Relaxed point defects in Ag2InAlSe4 (I-4)

Each is one defect in a periodic cell, named by the atoms that it adds and removes. Nearby atoms may have rearranged, and its site needn't be the most stable one. Unless it was free, the lattice is the bulk crystal's, which may come from another functional.

One Se vacancy (Ag16Al8In8Se31), relaxed in HSE06+D3(BJ):
63
Lattice="-12.0125 0 0 0 -12.0125 0 6.0063 6.0063 11.201" pbc="T T T"
Ag -5.959 -6.082 0.027
Ag 0.002 -0.018 0.01
In -2.966 -2.995 0.061
Se -10.363 -4.645 1.434
Se -7.629 -1.374 1.421
Se -10.375 -10.587 1.468
Se -4.286 -10.544 1.506
Se -7.606 -7.474 1.503
Se -1.592 -7.361 1.466
Se -4.38 -4.58 1.513
Se -1.579 -1.441 1.559
Ag -0.01 -8.98 2.81
Al -9.012 -6.077 2.823
Al -2.999 -6.002 2.831
Ag -6.053 -2.986 2.803
Al -9.01 0.007 2.815
Ag -6.071 -9.161 2.91
Ag 0.102 -3.057 2.888
Al -2.919 0.037 2.884
Se -4.44 -7.396 4.114
Se -7.639 -4.632 4.128
Se -4.473 -1.303 4.116
Se 1.637 -7.468 4.248
Se -1.604 -4.619 4.184
Se 1.595 -1.319 4.179
Se -1.46 1.363 4.247
Se -7.785 1.425 4.308
Ag -3.007 -9.012 5.59
In -6.07 -6.051 5.594
In 0.032 -5.988 5.612
Ag -3.038 -2.896 5.637
Ag -8.915 -2.903 5.657
In -6.077 0.005 5.656
In 0.354 0.28 5.853
Ag 2.315 2.547 6.035
Se -7.506 -7.751 6.924
Se -1.238 -1.494 6.975
Se -1.273 -7.667 7.083
Se -4.66 -4.441 7.055
Se 1.417 -4.405 7.078
Se -4.637 1.582 7.094
Se -7.46 -1.448 7.254
Ag 2.16 0.702 8.092
Ag 3.11 -6.03 8.338
Ag -2.943 -0.038 8.345
Ag -3.021 -6.082 8.378
Al -6.026 -2.979 8.376
Al 0.017 -2.954 8.352
Al -6.108 2.958 8.351
Al 0.169 2.966 8.359
Se 1.493 -1.519 9.571
Se 4.342 1.565 9.55
Se -1.396 -4.368 9.656
Se 4.601 -4.369 9.732
Se -4.572 -1.621 9.702
Se -1.295 1.605 9.664
Se -4.658 4.299 9.706
Se 1.481 4.383 9.724
Ag -6.079 0.095 11.048
Ag 0.075 -5.926 11.197
In -2.989 -3.012 11.171
In 3.029 -2.909 11.158
In -2.958 2.973 11.152

One Ag vacancy (Ag15Al8In8Se32), relaxed in r2SCAN+rVV10:
63
Lattice="-12.1017 0 0 0 -12.1017 0 18.1526 18.1526 11.3164" pbc="T T T"
In -9.133 -9.134 0.031
Ag -6.051 -6.051 0
Ag 0 -6.051 0.024
In -2.968 -2.968 0.031
Se -1.56 -1.242 1.327
Se 1.56 1.242 1.327
Se -7.715 -7.483 1.477
Se -1.625 -7.501 1.511
Se -4.387 -4.618 1.477
Se 1.625 -4.601 1.511
Se -7.675 -1.432 1.492
Se -4.427 1.432 1.492
Ag -0.088 -2.909 2.722
Ag 0.088 2.909 2.722
Al 3.006 -6.055 2.824
Al -3.006 -6.047 2.824
Ag -6.047 -3.041 2.826
Al -3.004 -0.026 2.779
Al 3.004 0.026 2.779
Ag -6.055 3.041 2.826
Se -1.575 -4.635 4.14
Se 1.609 -1.394 4.144
Se -1.609 1.394 4.144
Se 1.575 4.635 4.14
Se 4.442 -4.675 4.168
Se -4.435 -1.391 4.157
Se 4.435 1.391 4.157
Se -4.442 4.675 4.168
In 0 0 5.631
In 6.051 0 5.658
Ag -3.011 3.026 5.658
Ag 3.025 3.04 5.659
In 0 6.051 5.658
In 6.051 6.051 5.685
Ag 3.011 9.076 5.658
Ag 9.076 9.062 5.659
Se 1.376 1.609 7.148
Se 10.726 10.493 7.148
Se 7.442 1.615 7.159
Se 4.657 4.442 7.172
Se 10.686 4.476 7.177
Se 1.416 7.626 7.177
Se 7.445 7.66 7.172
Se 4.66 10.486 7.159
Al 6.077 3.047 8.537
Al 12.098 3.045 8.493
Al 6.025 9.055 8.537
Al 12.106 9.057 8.493
Ag 3.01 12.098 8.49
Ag 9.092 12.106 8.49
Ag 8.96 5.963 8.594
Ag 3.142 6.139 8.594
Se 13.552 4.425 9.805
Se 10.652 7.676 9.805
Se 13.534 10.438 9.84
Se 7.482 10.478 9.824
Se 4.619 13.726 9.824
Se 10.669 13.766 9.84
Se 7.293 4.491 9.99
Se 4.809 7.61 9.99
Ag 12.102 6.051 11.293
In 15.185 9.019 11.285
In 9.019 15.184 11.285
